Relaxed crystal structures

Ca3LaMnBi5 (C2/m), relaxed in r2SCAN:
{"group": "C2/m", "cell": {"a": 17.314, "b": 8.87, "c": 9.791, "beta": 121.62}, "sites": [["Ca", "4i", 0.0444, 0, 0.7444], ["Ca", "8j", 0.1399, 0.2387, 0.2011], ["La", "4i", 0.4086, 0, 0.2266], ["Mn", "4i", 0.2215, 0, 0.7562], ["Bi", "2a", 0, 0, 0], ["Bi", "2b", 0, 0.5, 0], ["Bi", "4e", 0.25, 0.25, 0], ["Bi", "4i", 0.2586, 0, 0.5006], ["Bi", "8j", 0.1008, 0.2483, 0.5089]]}

Ca3LaMnBi5 (P4/nmm), relaxed in r2SCAN:
{"group": "P4/nmm", "origin": 2, "cell": {"a": 4.609, "c": 30.72}, "sites": [["Mn", "2a", 0.75, 0.25, 0], ["Bi", "2b", 0.75, 0.25, 0.5], ["Bi", "2c", 0.25, 0.25, 0.0569], ["Ca", "2c", 0.25, 0.25, 0.1964], ["Bi", "2c", 0.25, 0.25, 0.3029], ["La", "2c", 0.25, 0.25, 0.4094], ["Ca", "2c", 0.25, 0.25, 0.9119], ["Bi", "2c", 0.25, 0.25, 0.8143], ["Ca", "2c", 0.25, 0.25, 0.7091], ["Bi", "2c", 0.25, 0.25, 0.5999]]}

Ca3LaMnBi5 (P4mm), relaxed in r2SCAN:
{"group": "P4mm", "cell": {"a": 6.559, "c": 28.834}, "sites": [["Ca", "1a", 0, 0, 0.1702], ["Ca", "1a", 0, 0, 0.8923], ["Ca", "1b", 0.5, 0.5, 0.166], ["Ca", "1b", 0.5, 0.5, 0.8926], ["Ca", "2c", 0.5, 0, 0.0753], ["Ca", "2c", 0.5, 0, 0.3901], ["Ca", "4d", 0.2504, 0.2504, 0.2749], ["La", "1a", 0, 0, 0.5727], ["La", "1b", 0.5, 0.5, 0.5727], ["La", "2c", 0.5, 0, 0.7118], ["Mn", "4d", 0.2269, 0.2269, 0.991], ["Bi", "1a", 0, 0, 0.0612], ["Bi", "1a", 0, 0, 0.3496], ["Bi", "1a", 0, 0, 0.6883], ["Bi", "1b", 0.5, 0.5, 0.0497], ["Bi", "1b", 0.5, 0.5, 0.3499], ["Bi", "1b", 0.5, 0.5, 0.6883], ["Bi", "2c", 0.5, 0, 0.1919], ["Bi", "2c", 0.5, 0, 0.5941], ["Bi", "2c", 0.5, 0, 0.9343], ["Bi", "4d", 0.2501, 0.2501, 0.48], ["Bi", "4d", 0.2507, 0.2507, 0.8048]]}

Ca3LaMnBi5 (Amm2), relaxed in r2SCAN:
{"group": "Amm2", "cell": {"a": 4.588, "b": 4.684, "c": 60.021}, "sites": [["Mn", "2b", 0.5, 0, 0], ["Mn", "2a", 0, 0, 0.5004], ["Bi", "2a", 0, 0, 0.0283], ["Ca", "2b", 0.5, 0, 0.549], ["Bi", "2b", 0.5, 0, 0.0889], ["Bi", "2a", 0, 0, 0.5918], ["Ca", "2a", 0, 0, 0.1319], ["Bi", "2b", 0.5, 0, 0.6429], ["Bi", "2a", 0, 0, 0.6798], ["Ca", "2b", 0.5, 0, 0.1867], ["Ca", "2a", 0, 0, 0.7408], ["Bi", "2b", 0.5, 0, 0.2376], ["La", "2b", 0.5, 0, 0.2935], ["Bi", "2a", 0, 0, 0.7948], ["La", "2a", 0, 0, 0.8505], ["Bi", "2b", 0.5, 0, 0.3492], ["Ca", "2b", 0.5, 0, 0.4034], ["Bi", "2a", 0, 0, 0.9062], ["Ca", "2a", 0, 0, 0.9562], ["Bi", "2b", 0.5, 0, 0.4708]]}

Ca3LaMnBi5 (R-3m), relaxed in r2SCAN:
{"group": "R-3m", "cell": {"a": 4.924, "c": 95.595}, "sites": [["Mn", "6c", 0, 0, 0.6772], ["Bi", "6c", 0, 0, 0.3523], ["La", "6c", 0, 0, 0.04], ["Bi", "6c", 0, 0, 0.7238], ["Ca", "6c", 0, 0, 0.4091], ["Bi", "6c", 0, 0, 0.0928], ["Ca", "6c", 0, 0, 0.7754], ["Bi", "6c", 0, 0, 0.1255], ["Ca", "6c", 0, 0, 0.475], ["Bi", "6c", 0, 0, 0.8283]]}

CaBi (P63/mmc), relaxed in r2SCAN:
{"group": "P6_3/mmc", "cell": {"a": 5.009, "c": 12.616}, "sites": [["Ca", "2a", 0, 0, 0], ["Ca", "2c", "1/3", "2/3", 0.25], ["Bi", "4f", "1/3", "2/3", 0.6267]]}

Ca3LaMnBi5 (Pmm2), relaxed in r2SCAN:
{"group": "Pmm2", "cell": {"a": 4.612, "b": 4.629, "c": 120.945}, "sites": [["Mn", "1b", 0, 0.5, 0], ["Mn", "1c", 0.5, 0, 0], ["Bi", "1a", 0, 0, 0.0139], ["Ca", "1d", 0.5, 0.5, 0.0249], ["Bi", "1b", 0, 0.5, 0.045], ["Bi", "1c", 0.5, 0, 0.045], ["Ca", "1a", 0, 0, 0.0658], ["Bi", "1d", 0.5, 0.5, 0.0759], ["Mn", "1b", 0, 0.5, 0.09], ["Mn", "1c", 0.5, 0, 0.09], ["Bi", "1a", 0, 0, 0.1041], ["Ca", "1d", 0.5, 0.5, 0.1143], ["Bi", "1b", 0, 0.5, 0.1353], ["Bi", "1c", 0.5, 0, 0.1351], ["Ca", "1a", 0, 0, 0.1561], ["Bi", "1d", 0.5, 0.5, 0.1663], ["Mn", "1b", 0, 0.5, 0.1804], ["Mn", "1c", 0.5, 0, 0.1804], ["Bi", "1a", 0, 0, 0.1945], ["Ca", "1d", 0.5, 0.5, 0.2046], ["Bi", "1b", 0, 0.5, 0.2255], ["Bi", "1c", 0.5, 0, 0.2254], ["Ca", "1a", 0, 0, 0.246], ["Bi", "1d", 0.5, 0.5, 0.2565], ["Mn", "1b", 0, 0.5, 0.2705], ["Mn", "1c", 0.5, 0, 0.2705], ["Bi", "1a", 0, 0, 0.2847], ["Ca", "1d", 0.5, 0.5, 0.2942], ["Bi", "1b", 0, 0.5, 0.3161], ["Bi", "1c", 0.5, 0, 0.3145], ["Ca", "1a", 0, 0, 0.336], ["Bi", "1d", 0.5, 0.5, 0.3411], ["Bi", "1b", 0, 0.5, 0.3594], ["Ca", "1c", 0.5, 0, 0.3631], ["Bi", "1c", 0.5, 0, 0.3884], ["Ca", "1b", 0, 0.5, 0.3898], ["La", "1c", 0.5, 0, 0.416], ["Bi", "1b", 0, 0.5, 0.4168], ["Bi", "1c", 0.5, 0, 0.4438], ["La", "1b", 0, 0.5, 0.4444], ["Ca", "1c", 0.5, 0, 0.4706], ["Bi", "1b", 0, 0.5, 0.4722], ["Ca", "1b", 0, 0.5, 0.4975], ["Bi", "1c", 0.5, 0, 0.5007], ["Bi", "1a", 0, 0, 0.5202], ["Ca", "1d", 0.5, 0.5, 0.5234], ["Bi", "1d", 0.5, 0.5, 0.5488], ["Ca", "1a", 0, 0, 0.5503], ["La", "1d", 0.5, 0.5, 0.5765], ["Bi", "1a", 0, 0, 0.5772], ["Bi", "1d", 0.5, 0.5, 0.6041], ["La", "1a", 0, 0, 0.6049], ["Ca", "1d", 0.5, 0.5, 0.631], ["Bi", "1a", 0, 0, 0.6326], ["Ca", "1a", 0, 0, 0.6579], ["Bi", "1d", 0.5, 0.5, 0.6611], ["Bi", "1b", 0, 0.5, 0.6806], ["Ca", "1c", 0.5, 0, 0.6838], ["Bi", "1c", 0.5, 0, 0.7092], ["Ca", "1b", 0, 0.5, 0.7107], ["La", "1c", 0.5, 0, 0.7369], ["Bi", "1b", 0, 0.5, 0.7376], ["Bi", "1c", 0.5, 0, 0.7645], ["La", "1b", 0, 0.5, 0.7653], ["Ca", "1c", 0.5, 0, 0.7914], ["Bi", "1b", 0, 0.5, 0.793], ["Ca", "1b", 0, 0.5, 0.8183], ["Bi", "1c", 0.5, 0, 0.8215], ["Bi", "1a", 0, 0, 0.841], ["Ca", "1d", 0.5, 0.5, 0.8442], ["Bi", "1d", 0.5, 0.5, 0.8696], ["Ca", "1a", 0, 0, 0.8711], ["La", "1d", 0.5, 0.5, 0.8973], ["Bi", "1a", 0, 0, 0.898], ["Bi", "1d", 0.5, 0.5, 0.925], ["La", "1a", 0, 0, 0.9257], ["Ca", "1d", 0.5, 0.5, 0.9519], ["Bi", "1a", 0, 0, 0.9533], ["Ca", "1a", 0, 0, 0.9782], ["Bi", "1d", 0.5, 0.5, 0.9853]]}

Ca3LaMnBi5 (P21/m), relaxed in r2SCAN:
{"group": "P2_1/m", "cell": {"a": 16.696, "b": 4.628, "c": 16.769, "beta": 99.73}, "sites": [["Ca", "2e", 0.0874, 0.25, 0.2109], ["Ca", "2e", 0.1028, 0.25, 0.7052], ["Ca", "2e", 0.3337, 0.25, 0.256], ["Ca", "2e", 0.6542, 0.25, 0.5338], ["Ca", "2e", 0.8954, 0.25, 0.5062], ["Ca", "2e", 0.8988, 0.25, -0.0016], ["La", "2e", 0.6388, 0.25, 0.2996], ["La", "2e", 0.6403, 0.25, 0.9858], ["Mn", "2e", 0.1866, 0.25, 0.3997], ["Mn", "2e", 0.1941, 0.25, 0.9144], ["Bi", "2e", 0.0129, 0.25, 0.3774], ["Bi", "2e", 0.0255, 0.25, 0.8752], ["Bi", "2e", 0.2344, 0.25, 0.0798], ["Bi", "2e", 0.2528, 0.25, 0.5716], ["Bi", "2e", 0.3639, 0.25, 0.8587], ["Bi", "2e", 0.4819, 0.25, 0.4138], ["Bi", "2e", 0.4925, 0.25, 0.1242], ["Bi", "2e", 0.5202, 0.25, 0.7181], ["Bi", "2e", 0.7822, 0.25, 0.1729], ["Bi", "2e", 0.7873, 0.25, 0.6894]]}
